Relaxed structures from a DFT study of Sc at the coincidence interface of Al(111) with Ti-terminated TiN(111)

They can include metastable forms and reference structures, such as a clean host or a free molecule. Learned potentials proposed many of the starting structures, and made any amorphous part.

A slab (Al76N36ScTi48, net moment 7.2 μB), relaxed in r2SCAN with the first 37 atoms held:
161
Lattice="9.8873 2.4465 0 -7.0623 7.3394 0 0 0 34.39" pbc="T T F"
N 0.51 1.651 12.613
N 8.289 2.085 12.632
N -2.309 2.472 12.582
N 5.453 2.889 12.619
N 2.589 3.69 12.619
N -0.232 4.516 12.582
N -3.04 5.293 12.582
N 4.727 5.708 12.613
N -5.85 6.095 12.632
N 1.868 6.548 12.632
N -0.93 7.368 12.613
N -3.735 8.148 12.619
Ti 4.965 1.277 13.782
Ti 2.176 2.038 13.782
Ti -0.648 2.907 13.762
Ti 7.121 3.331 13.797
Ti -3.494 3.637 13.762
Ti 4.229 4.073 13.782
Ti 1.372 4.914 13.797
Ti -1.438 5.737 13.762
Ti -4.186 6.482 13.797
Ti 3.514 6.868 13.76
Ti -6.95 7.361 13.76
Ti 0.68 7.838 13.76
Al 3.79 2.463 16.039
Al 6.525 2.105 16.068
Al -1.913 2.465 16.087
Al 0.879 2.618 16.066
Al -0.423 4.862 16.087
Al 5.38 4.905 16.066
Al -3.244 4.954 16.087
Al 2.732 5.011 16.068
Al -1.952 7.204 16.066
Al -4.95 7.612 16.068
Al 9.144 2.447 16.217
Al 1.126 7.108 16.217
Al 3.923 7.62 16.217
Ti 0.024 0.018 6.502
Ti 4.966 1.243 6.5
Ti 2.143 2.056 6.501
Ti -0.682 2.872 6.501
Ti 7.084 3.281 6.502
Ti -3.509 3.687 6.501
Ti 4.259 4.095 6.5
Ti 1.436 4.91 6.502
Ti -1.39 5.728 6.501
Ti -4.214 6.543 6.502
Ti 3.554 6.949 6.503
Ti 0.728 7.766 6.502
N 1.673 0.423 7.646
N -1.152 1.24 7.643
N 6.615 1.651 7.645
N 3.79 2.464 7.647
N 0.965 3.279 7.645
N -1.86 4.095 7.642
N 5.908 4.502 7.644
N -4.687 4.908 7.643
N 3.081 5.317 7.646
N 0.258 6.135 7.643
N -2.567 6.949 7.644
N 2.377 8.172 7.644
Ti 3.319 0.832 8.865
Ti 0.497 1.647 8.862
Ti 8.265 2.057 8.863
Ti -2.329 2.462 8.86
Ti 5.438 2.871 8.865
Ti 2.612 3.687 8.865
Ti -0.212 4.505 8.861
Ti -3.04 5.317 8.86
Ti 4.729 5.723 8.862
Ti -5.863 6.13 8.863
Ti 1.904 6.543 8.864
Ti -0.92 7.359 8.862
N 0.029 0.014 10.134
N 4.968 1.245 10.135
N 2.145 2.052 10.135
N -0.679 2.871 10.125
N 7.09 3.282 10.131
N -3.511 3.683 10.125
N 4.256 4.093 10.135
N 1.431 4.912 10.131
N -1.392 5.729 10.125
N -4.214 6.536 10.131
N 3.549 6.945 10.134
N 0.729 7.77 10.134
Ti -1.146 1.236 11.402
Ti 6.62 1.66 11.4
Ti 3.79 2.463 11.402
Ti 0.968 3.274 11.398
Ti -1.86 4.094 11.385
Ti 5.903 4.5 11.397
Ti -4.693 4.904 11.402
Ti 3.07 5.315 11.4
Ti 0.258 6.141 11.402
Ti -2.565 6.953 11.398
Ti -5.383 7.752 11.401
Ti 2.377 8.172 11.406
Al 5.183 1.634 18.414
Al -0.472 1.653 18.431
Al 2.367 1.669 18.417
Al -1.866 4.097 18.429
Al 0.983 4.102 18.403
Al 3.806 4.1 18.416
Al 6.601 4.077 18.412
Al -0.448 6.528 18.424
Al -3.293 6.556 18.412
Al 5.205 6.564 18.43
Al 2.419 6.539 18.484
Al -6.113 6.59 18.483
Al 0.934 8.957 18.484
Al 0.952 0.851 20.746
Al -0.461 3.295 20.736
Al 2.361 3.29 20.721
Al 5.183 3.29 20.711
Al 8.004 3.299 20.737
Al -4.688 5.736 20.738
Al -1.877 5.736 20.735
Al 0.944 5.724 20.739
Al 3.779 5.735 20.743
Al 6.6 5.736 20.724
Al -3.285 8.189 20.721
Al -0.472 8.177 20.739
Al 2.363 8.181 20.761
Al 0.949 2.488 23.041
Al 3.76 2.495 23.03
Al 6.588 2.51 23.034
Al 9.427 2.493 23.047
Al 2.33 4.931 23.044
Al 5.149 4.928 23.006
Al -4.688 7.375 23.04
Al -1.874 7.395 23.044
Al 3.756 7.375 23.047
Al -1.883 2.495 23.069
Al -3.287 4.928 23.077
Al -0.49 4.936 23.102
Al 0.933 7.391 23.059
Al -0.416 1.671 25.348
Al 2.369 1.69 25.335
Al 5.179 1.694 25.348
Al 3.737 4.121 25.335
Al 6.54 4.087 25.302
Al 5.114 6.541 25.307
Al -6.118 6.576 25.344
Al -3.294 6.617 25.348
Al 0.948 4.14 25.383
Al -0.474 6.598 25.397
Al 2.351 6.592 25.37
Al 0.944 9.027 25.351
Sc -1.949 4.09 25.582
Al 5.214 3.361 27.648
Al 8.001 3.494 27.598
Al -4.59 5.704 27.605
Al 0.996 0.846 27.682
Al 2.41 3.325 27.687
Al 1.05 5.826 27.737
Al 3.835 5.799 27.658
Al -3.279 8.27 27.676
Al -0.426 8.273 27.687
Al 2.364 8.3 27.69
Al -0.283 3.336 27.787
Al -1.793 5.928 27.787

A slab (Al76N36ScTi48, net moment 7.2 μB), relaxed in r2SCAN with the first 37 atoms held:
161
Lattice="9.8873 2.4465 0 -7.0623 7.3394 0 0 0 34.39" pbc="T T F"
N 0.51 1.651 12.613
N 8.289 2.085 12.632
N -2.309 2.472 12.582
N 5.453 2.889 12.619
N 2.589 3.69 12.619
N -0.232 4.516 12.582
N -3.04 5.293 12.582
N 4.727 5.708 12.613
N -5.85 6.095 12.632
N 1.868 6.548 12.632
N -0.93 7.368 12.613
N -3.735 8.148 12.619
Ti 4.965 1.277 13.782
Ti 2.176 2.038 13.782
Ti -0.648 2.907 13.762
Ti 7.121 3.331 13.797
Ti -3.494 3.637 13.762
Ti 4.229 4.073 13.782
Ti 1.372 4.914 13.797
Ti -1.438 5.737 13.762
Ti -4.186 6.482 13.797
Ti 3.514 6.868 13.76
Ti -6.95 7.361 13.76
Ti 0.68 7.838 13.76
Al 3.79 2.463 16.039
Al 6.525 2.105 16.068
Al -1.913 2.465 16.087
Al 0.879 2.618 16.066
Al -0.423 4.862 16.087
Al 5.38 4.905 16.066
Al -3.244 4.954 16.087
Al 2.732 5.011 16.068
Al -1.952 7.204 16.066
Al -4.95 7.612 16.068
Al 9.144 2.447 16.217
Al 1.126 7.108 16.217
Al 3.923 7.62 16.217
Ti 0.024 0.018 6.502
Ti 4.966 1.243 6.5
Ti 2.143 2.056 6.5
Ti -0.682 2.872 6.501
Ti 7.084 3.28 6.501
Ti -3.509 3.687 6.501
Ti 4.259 4.094 6.5
Ti 1.436 4.91 6.501
Ti -1.39 5.728 6.501
Ti -4.214 6.543 6.502
Ti 3.553 6.948 6.502
Ti 0.728 7.766 6.502
N 1.673 0.423 7.646
N -1.152 1.24 7.643
N 6.616 1.65 7.645
N 3.789 2.464 7.647
N 0.965 3.279 7.644
N -1.86 4.094 7.641
N 5.908 4.502 7.644
N -4.687 4.908 7.643
N 3.081 5.317 7.645
N 0.258 6.135 7.643
N -2.567 6.949 7.644
N 2.377 8.172 7.644
Ti 3.319 0.832 8.865
Ti 0.497 1.647 8.862
Ti 8.265 2.056 8.863
Ti -2.329 2.461 8.86
Ti 5.438 2.871 8.865
Ti 2.612 3.687 8.865
Ti -0.212 4.505 8.86
Ti -3.04 5.317 8.86
Ti 4.729 5.723 8.862
Ti -5.863 6.13 8.863
Ti 1.904 6.543 8.864
Ti -0.919 7.359 8.862
N 0.029 0.014 10.134
N 4.968 1.244 10.135
N 2.145 2.052 10.135
N -0.679 2.871 10.124
N 7.09 3.282 10.13
N -3.51 3.683 10.125
N 4.256 4.093 10.135
N 1.431 4.912 10.131
N -1.391 5.729 10.125
N -4.214 6.536 10.131
N 3.549 6.945 10.134
N 0.729 7.77 10.134
Ti -1.146 1.236 11.402
Ti 6.62 1.66 11.4
Ti 3.79 2.463 11.402
Ti 0.968 3.274 11.397
Ti -1.86 4.093 11.385
Ti 5.904 4.5 11.398
Ti -4.693 4.903 11.402
Ti 3.07 5.315 11.401
Ti 0.258 6.141 11.402
Ti -2.565 6.952 11.398
Ti -5.383 7.753 11.401
Ti 2.377 8.171 11.407
Al -0.459 1.645 18.428
Al 5.186 1.626 18.42
Al 2.378 1.659 18.428
Al -1.859 4.088 18.418
Al 0.99 4.092 18.405
Al 3.812 4.083 18.417
Al 6.601 4.066 18.406
Al -0.445 6.522 18.423
Al -3.281 6.554 18.423
Al 5.217 6.559 18.433
Al 2.428 6.535 18.477
Al -6.106 6.583 18.486
Al 0.932 8.948 18.483
Al -0.449 3.271 20.704
Al 2.381 3.281 20.717
Al 5.197 3.281 20.721
Al 8.009 3.277 20.73
Al -1.872 5.722 20.723
Al 0.958 5.717 20.714
Al 3.795 5.729 20.736
Al 6.615 5.724 20.712
Al 2.366 8.173 20.748
Al 0.968 0.841 20.758
Al -4.687 5.735 20.759
Al -3.283 8.173 20.756
Al -0.479 8.158 20.752
Al -1.865 2.471 23.037
Al 0.964 2.454 23.042
Al 3.767 2.491 23.043
Al 6.587 2.486 23.048
Al -0.447 4.894 22.995
Al 2.357 4.917 23.023
Al 5.179 4.94 23.034
Al 0.93 7.357 23.029
Al 3.756 7.369 23.044
Al 9.423 2.466 23.055
Al -3.289 4.927 23.076
Al -4.687 7.35 23.118
Al -1.89 7.365 23.079
Al 5.156 1.725 25.339
Al -1.821 4.067 25.299
Al 0.958 4.09 25.335
Al 3.753 4.126 25.328
Al 6.591 4.122 25.335
Al -0.411 6.529 25.299
Al 5.137 6.542 25.342
Al 2.334 6.552 25.343
Al 0.934 9.009 25.35
Al -0.485 1.661 25.373
Al 2.343 1.666 25.38
Al -6.139 6.552 25.396
Sc -3.224 6.513 25.616
Al -3.314 3.451 27.599
Al -0.641 8.112 27.592
Al 0.82 0.921 27.737
Al -0.546 3.349 27.662
Al 7.905 3.272 27.688
Al 2.306 3.351 27.692
Al 5.16 3.376 27.671
Al 3.682 5.742 27.673
Al 0.874 5.762 27.656
Al 2.257 8.212 27.698
Al 3.636 1.019 27.796
Al -4.928 5.757 27.794

A slab (Al77N36Ti48, net moment 7.2 μB), relaxed in r2SCAN with the first 37 atoms held:
161
Lattice="9.8873 2.4465 0 -7.0623 7.3394 0 0 0 34.39" pbc="T T F"
N 0.51 1.651 12.613
N 8.289 2.085 12.632
N -2.309 2.472 12.582
N 5.453 2.889 12.619
N 2.589 3.69 12.619
N -0.232 4.516 12.582
N -3.04 5.293 12.582
N 4.727 5.708 12.613
N -5.85 6.095 12.632
N 1.868 6.548 12.632
N -0.93 7.368 12.613
N -3.735 8.148 12.619
Ti 4.965 1.277 13.782
Ti 2.176 2.038 13.782
Ti -0.648 2.907 13.762
Ti 7.121 3.331 13.797
Ti -3.494 3.637 13.762
Ti 4.229 4.073 13.782
Ti 1.372 4.914 13.797
Ti -1.438 5.737 13.762
Ti -4.186 6.482 13.797
Ti 3.514 6.868 13.76
Ti -6.95 7.361 13.76
Ti 0.68 7.838 13.76
Al 3.79 2.463 16.039
Al 6.525 2.105 16.068
Al -1.913 2.465 16.087
Al 0.879 2.618 16.066
Al -0.423 4.862 16.087
Al 5.38 4.905 16.066
Al -3.244 4.954 16.087
Al 2.732 5.011 16.068
Al -1.952 7.204 16.066
Al -4.95 7.612 16.068
Al 9.144 2.447 16.217
Al 1.126 7.108 16.217
Al 3.923 7.62 16.217
Ti 0.024 0.018 6.504
Ti 4.966 1.243 6.502
Ti 2.143 2.056 6.502
Ti -0.682 2.872 6.503
Ti 7.084 3.28 6.503
Ti -3.509 3.687 6.503
Ti 4.259 4.094 6.502
Ti 1.436 4.91 6.503
Ti -1.39 5.728 6.502
Ti -4.214 6.543 6.503
Ti 3.553 6.948 6.504
Ti 0.728 7.766 6.504
N 1.673 0.423 7.647
N -1.152 1.24 7.644
N 6.616 1.651 7.647
N 3.79 2.463 7.648
N 0.965 3.279 7.646
N -1.86 4.094 7.643
N 5.908 4.502 7.646
N -4.687 4.908 7.644
N 3.081 5.317 7.647
N 0.258 6.135 7.644
N -2.567 6.949 7.646
N 2.377 8.172 7.645
Ti 3.319 0.832 8.866
Ti 0.497 1.647 8.863
Ti 8.265 2.056 8.865
Ti -2.329 2.462 8.861
Ti 5.438 2.871 8.866
Ti 2.612 3.687 8.866
Ti -0.212 4.505 8.861
Ti -3.04 5.317 8.861
Ti 4.729 5.723 8.863
Ti -5.863 6.13 8.864
Ti 1.904 6.543 8.865
Ti -0.919 7.359 8.863
N 0.029 0.014 10.135
N 4.968 1.244 10.136
N 2.145 2.052 10.136
N -0.679 2.871 10.125
N 7.09 3.282 10.131
N -3.51 3.683 10.125
N 4.256 4.093 10.136
N 1.431 4.912 10.131
N -1.391 5.729 10.125
N -4.214 6.536 10.132
N 3.549 6.945 10.135
N 0.729 7.77 10.135
Ti -1.146 1.236 11.402
Ti 6.62 1.66 11.401
Ti 3.79 2.462 11.402
Ti 0.968 3.274 11.398
Ti -1.86 4.093 11.385
Ti 5.904 4.5 11.398
Ti -4.693 4.904 11.403
Ti 3.07 5.315 11.401
Ti 0.258 6.141 11.402
Ti -2.565 6.952 11.398
Ti -5.383 7.753 11.401
Ti 2.377 8.171 11.407
Al 5.18 1.631 18.419
Al -0.462 1.652 18.43
Al 2.371 1.67 18.421
Al -1.864 4.093 18.418
Al 0.986 4.101 18.411
Al 3.805 4.091 18.422
Al 6.599 4.072 18.408
Al -0.445 6.527 18.427
Al -3.294 6.559 18.406
Al 5.207 6.558 18.429
Al 2.421 6.534 18.485
Al -6.117 6.585 18.482
Al 0.929 8.953 18.484
Al 0.952 0.852 20.749
Al -0.465 3.292 20.717
Al 2.364 3.291 20.734
Al 5.184 3.284 20.73
Al 8 3.287 20.731
Al -4.691 5.736 20.733
Al -1.881 5.734 20.706
Al 0.947 5.73 20.739
Al 6.606 5.726 20.709
Al -3.296 8.18 20.734
Al 3.79 5.727 20.751
Al -0.479 8.17 20.751
Al 2.362 8.177 20.759
Al 0.934 2.484 23.04
Al 3.761 2.483 23.047
Al 6.585 2.488 23.049
Al 9.415 2.487 23.042
Al -3.306 4.93 23.039
Al -0.482 4.927 23.036
Al 2.341 4.925 23.043
Al 5.174 4.932 23.046
Al -1.888 7.376 23.044
Al 3.764 7.374 23.048
Al -1.89 2.498 23.051
Al -4.703 7.374 23.055
Al 0.922 7.365 23.055
Al -0.494 1.684 25.345
Al 2.344 1.67 25.338
Al 5.17 1.679 25.343
Al 0.923 4.122 25.344
Al 3.757 4.122 25.33
Al 6.588 4.133 25.338
Al -6.128 6.578 25.346
Al 2.331 6.565 25.341
Al 5.167 6.572 25.344
Al 0.931 9.009 25.342
Al -1.899 4.149 25.364
Al -3.291 6.555 25.371
Al -0.511 6.554 25.368
Al -3.313 8.192 27.65
Al 0.89 0.905 27.66
Al -0.507 3.332 27.65
Al 2.348 3.292 27.653
Al 5.16 3.333 27.661
Al 7.965 3.263 27.664
Al 3.725 5.745 27.663
Al -4.716 5.762 27.654
Al 0.912 5.757 27.653
Al 6.574 5.761 27.657
Al -0.504 8.185 27.652
Al 2.38 8.211 27.667

A slab (Al76N36ScTi48, net moment 7.2 μB), relaxed in r2SCAN with the first 37 atoms held:
161
Lattice="9.8873 2.4465 0 -7.0623 7.3394 0 0 0 34.39" pbc="T T F"
N 0.51 1.651 12.613
N 8.289 2.085 12.632
N -2.309 2.472 12.582
N 5.453 2.889 12.619
N 2.589 3.69 12.619
N -0.232 4.516 12.582
N -3.04 5.293 12.582
N 4.727 5.708 12.613
N -5.85 6.095 12.632
N 1.868 6.548 12.632
N -0.93 7.368 12.613
N -3.735 8.148 12.619
Ti 4.965 1.277 13.782
Ti 2.176 2.038 13.782
Ti -0.648 2.907 13.762
Ti 7.121 3.331 13.797
Ti -3.494 3.637 13.762
Ti 4.229 4.073 13.782
Ti 1.372 4.914 13.797
Ti -1.438 5.737 13.762
Ti -4.186 6.482 13.797
Ti 3.514 6.868 13.76
Ti -6.95 7.361 13.76
Ti 0.68 7.838 13.76
Al 3.79 2.463 16.039
Al 6.525 2.105 16.068
Al -1.913 2.465 16.087
Al 0.879 2.618 16.066
Al -0.423 4.862 16.087
Al 5.38 4.905 16.066
Al -3.244 4.954 16.087
Al 2.732 5.011 16.068
Al -1.952 7.204 16.066
Al -4.95 7.612 16.068
Al 9.144 2.447 16.217
Al 1.126 7.108 16.217
Al 3.923 7.62 16.217
Ti 0.024 0.018 6.502
Ti 4.966 1.243 6.5
Ti 2.143 2.056 6.5
Ti -0.682 2.872 6.501
Ti 7.084 3.28 6.501
Ti -3.509 3.687 6.501
Ti 4.259 4.094 6.5
Ti 1.436 4.91 6.501
Ti -1.39 5.728 6.501
Ti -4.214 6.543 6.502
Ti 3.553 6.948 6.503
Ti 0.728 7.766 6.502
N 1.673 0.423 7.646
N -1.152 1.24 7.643
N 6.616 1.651 7.645
N 3.79 2.463 7.647
N 0.965 3.279 7.644
N -1.86 4.094 7.642
N 5.908 4.502 7.644
N -4.687 4.908 7.643
N 3.081 5.317 7.646
N 0.258 6.135 7.643
N -2.567 6.949 7.644
N 2.377 8.172 7.644
Ti 3.319 0.832 8.865
Ti 0.497 1.647 8.863
Ti 8.265 2.056 8.863
Ti -2.329 2.461 8.861
Ti 5.438 2.871 8.865
Ti 2.612 3.687 8.865
Ti -0.212 4.505 8.86
Ti -3.04 5.316 8.86
Ti 4.729 5.723 8.863
Ti -5.863 6.13 8.864
Ti 1.904 6.543 8.864
Ti -0.919 7.359 8.862
N 0.029 0.014 10.134
N 4.968 1.244 10.135
N 2.145 2.052 10.135
N -0.679 2.871 10.124
N 7.09 3.282 10.13
N -3.511 3.683 10.125
N 4.256 4.093 10.135
N 1.431 4.912 10.131
N -1.391 5.729 10.125
N -4.214 6.536 10.131
N 3.549 6.945 10.134
N 0.729 7.77 10.134
Ti -1.146 1.236 11.402
Ti 6.621 1.66 11.4
Ti 3.79 2.462 11.402
Ti 0.968 3.274 11.397
Ti -1.86 4.093 11.385
Ti 5.903 4.5 11.398
Ti -4.692 4.904 11.402
Ti 3.071 5.315 11.401
Ti 0.258 6.141 11.402
Ti -2.565 6.952 11.397
Ti -5.383 7.753 11.4
Ti 2.377 8.172 11.406
Al -0.47 1.647 18.427
Al 5.179 1.628 18.422
Al 2.367 1.664 18.417
Al -1.868 4.095 18.416
Al 0.983 4.098 18.41
Al 3.805 4.084 18.424
Al 6.597 4.068 18.407
Al -0.447 6.526 18.43
Al -3.296 6.56 18.405
Al 5.202 6.555 18.431
Al 2.415 6.531 18.483
Al -6.123 6.581 18.482
Al 0.924 8.951 18.487
Al -0.467 3.288 20.712
Al 2.364 3.28 20.736
Al 5.187 3.277 20.736
Al 7.998 3.279 20.735
Al -4.694 5.735 20.733
Al -1.884 5.734 20.706
Al 0.94 5.725 20.741
Al 3.785 5.724 20.748
Al 6.604 5.726 20.708
Al -3.297 8.178 20.744
Al 0.947 0.843 20.755
Al -0.484 8.166 20.761
Al 2.355 8.172 20.764
Al -1.89 2.499 23.043
Al 0.928 2.473 23.037
Al -3.311 4.943 23.036
Al -0.485 4.932 23.034
Al 2.349 4.909 23.034
Al 5.181 4.931 23.034
Al 3.76 7.366 23.042
Al 3.764 2.47 23.055
Al 6.586 2.48 23.065
Al 9.399 2.47 23.06
Al -4.713 7.363 23.074
Al -1.9 7.375 23.06
Al 0.924 7.355 23.065
Al -0.508 1.663 25.342
Al 2.318 1.657 25.335
Al -1.886 4.144 25.339
Al 0.933 4.1 25.321
Al 3.777 4.097 25.311
Al 6.59 4.138 25.337
Al 2.361 6.544 25.333
Al 5.189 6.583 25.319
Al 5.157 1.664 25.384
Al -0.482 6.53 25.377
Al -6.148 6.556 25.356
Al -3.267 6.565 25.437
Al 0.901 8.981 25.386
Al -0.545 3.306 27.63
Al 2.288 3.335 27.626
Al 1 5.708 27.638
Al 3.78 5.713 27.636
Al 6.581 5.806 27.612
Al 0.864 0.903 27.659
Al 3.593 0.907 27.699
Al 5.156 3.344 27.671
Al 7.94 3.279 27.689
Al -4.765 5.751 27.673
Al 2.355 8.183 27.703
Sc -0.586 8.105 27.813

A slab (Al77N36ScTi48, net moment 4.5 μB), relaxed in r2SCAN with the first 37 atoms held:
162
Lattice="9.8873 2.4465 0 -7.0623 7.3394 0 0 0 34.39" pbc="T T F"
N 0.51 1.651 12.613
N 8.289 2.085 12.632
N -2.309 2.472 12.582
N 5.453 2.889 12.619
N 2.589 3.69 12.619
N -0.232 4.516 12.582
N -3.04 5.293 12.582
N 4.727 5.708 12.613
N -5.85 6.095 12.632
N 1.868 6.548 12.632
N -0.93 7.368 12.613
N -3.735 8.148 12.619
Ti 4.965 1.277 13.782
Ti 2.176 2.038 13.782
Ti -0.648 2.907 13.762
Ti 7.121 3.331 13.797
Ti -3.494 3.637 13.762
Ti 4.229 4.073 13.782
Ti 1.372 4.914 13.797
Ti -1.438 5.737 13.762
Ti -4.186 6.482 13.797
Ti 3.514 6.868 13.76
Ti -6.95 7.361 13.76
Ti 0.68 7.838 13.76
Al 3.79 2.463 16.039
Al 6.525 2.105 16.068
Al -1.913 2.465 16.087
Al 0.879 2.618 16.066
Al -0.423 4.862 16.087
Al 5.38 4.905 16.066
Al -3.244 4.954 16.087
Al 2.732 5.011 16.068
Al -1.952 7.204 16.066
Al -4.95 7.612 16.068
Al 9.144 2.447 16.217
Al 1.126 7.108 16.217
Al 3.923 7.62 16.217
Sc 5.552 3.3 4.259
Ti 0.019 0.026 6.484
Ti 4.975 1.274 6.513
Ti 2.179 2.068 6.479
Ti -0.69 2.859 6.484
Ti 1.444 4.914 6.483
Ti -1.401 5.733 6.486
Ti 6.363 6.082 6.478
Ti -4.201 6.542 6.486
Ti 3.553 6.934 6.486
Ti 0.704 7.795 6.481
Ti 7.07 3.284 6.558
Ti 4.272 4.09 6.559
N 1.675 0.425 7.623
N -1.134 1.244 7.647
N 0.966 3.278 7.623
N -1.863 4.093 7.621
N -4.686 4.906 7.622
N 3.068 5.331 7.65
N 0.256 6.138 7.621
N -2.569 6.943 7.638
N 2.376 8.172 7.623
N 6.612 1.644 7.674
N 3.789 2.456 7.676
N 5.908 4.503 7.699
Ti -0.211 4.505 8.842
Ti -3.043 5.308 8.848
Ti -5.864 6.131 8.845
Ti 3.318 0.821 8.864
Ti 0.504 1.648 8.852
Ti 8.276 2.058 8.868
Ti -2.315 2.467 8.87
Ti 5.437 2.867 8.905
Ti 2.604 3.694 8.87
Ti 4.721 5.735 8.873
Ti 1.898 6.548 8.853
Ti -0.925 7.35 8.861
N 0.034 0.016 10.13
N 4.966 1.237 10.142
N 2.148 2.052 10.133
N -0.672 2.873 10.122
N 7.096 3.283 10.14
N -3.511 3.683 10.124
N 4.251 4.097 10.144
N 1.427 4.916 10.127
N -1.393 5.724 10.119
N -4.215 6.53 10.126
N 3.544 6.95 10.132
N 0.726 7.771 10.131
Ti -1.145 1.236 11.403
Ti 6.621 1.658 11.403
Ti 3.788 2.462 11.405
Ti 0.967 3.275 11.394
Ti -1.86 4.096 11.382
Ti 5.904 4.501 11.401
Ti -4.692 4.906 11.4
Ti 3.069 5.315 11.401
Ti 0.259 6.141 11.399
Ti -2.565 6.952 11.396
Ti -5.385 7.752 11.397
Ti 2.378 8.171 11.403
Al -0.464 1.649 18.426
Al 5.185 1.635 18.418
Al 2.376 1.672 18.416
Al -1.859 4.095 18.412
Al 0.998 4.096 18.402
Al 3.814 4.091 18.42
Al 6.601 4.071 18.409
Al -0.437 6.525 18.423
Al -3.287 6.564 18.404
Al 5.213 6.56 18.426
Al 2.43 6.535 18.479
Al -6.113 6.591 18.48
Al 0.932 8.953 18.482
Al 0.962 0.855 20.743
Al -0.448 3.287 20.702
Al 2.38 3.286 20.735
Al 5.194 3.285 20.734
Al 8.01 3.288 20.724
Al -4.675 5.742 20.724
Al -1.866 5.732 20.702
Al 0.963 5.721 20.726
Al 3.802 5.726 20.747
Al 6.614 5.73 20.703
Al -3.279 8.187 20.733
Al -0.467 8.17 20.742
Al 2.377 8.179 20.751
Al -1.873 2.485 23.02
Al 0.947 2.49 23.045
Al 6.595 2.477 23.047
Al 9.422 2.495 23.035
Al -3.283 4.93 23.023
Al -0.459 4.922 23.017
Al 2.376 4.927 23.048
Al 5.197 4.933 23.046
Al -4.701 7.388 23.049
Al -1.874 7.367 23.043
Al 0.954 7.362 23.033
Al 3.791 7.381 23.037
Al 3.776 2.484 23.067
Al -0.527 1.677 25.346
Al -1.872 4.116 25.343
Al 0.974 4.115 25.325
Al 6.589 4.104 25.334
Al -0.429 6.502 25.334
Al -6.154 6.633 25.328
Al -3.297 6.584 25.332
Al 2.435 6.566 25.323
Al 0.914 8.949 25.32
Al 5.174 1.623 25.372
Al 2.334 1.71 25.369
Al 3.828 4.126 25.376
Al 5.223 6.629 25.362
Al 0.754 1.371 27.714
Al -2.08 2.45 27.662
Al 5.451 3.065 27.697
Al 2.422 3.585 27.682
Al -0.308 4.754 27.659
Al -3.118 5.141 27.672
Al 4.437 5.611 27.744
Al -0.806 7.685 27.728
Al -3.544 8.098 27.683
Al 8.426 2.14 27.895
Al 1.794 6.609 27.914
Al 4.096 8.385 27.876
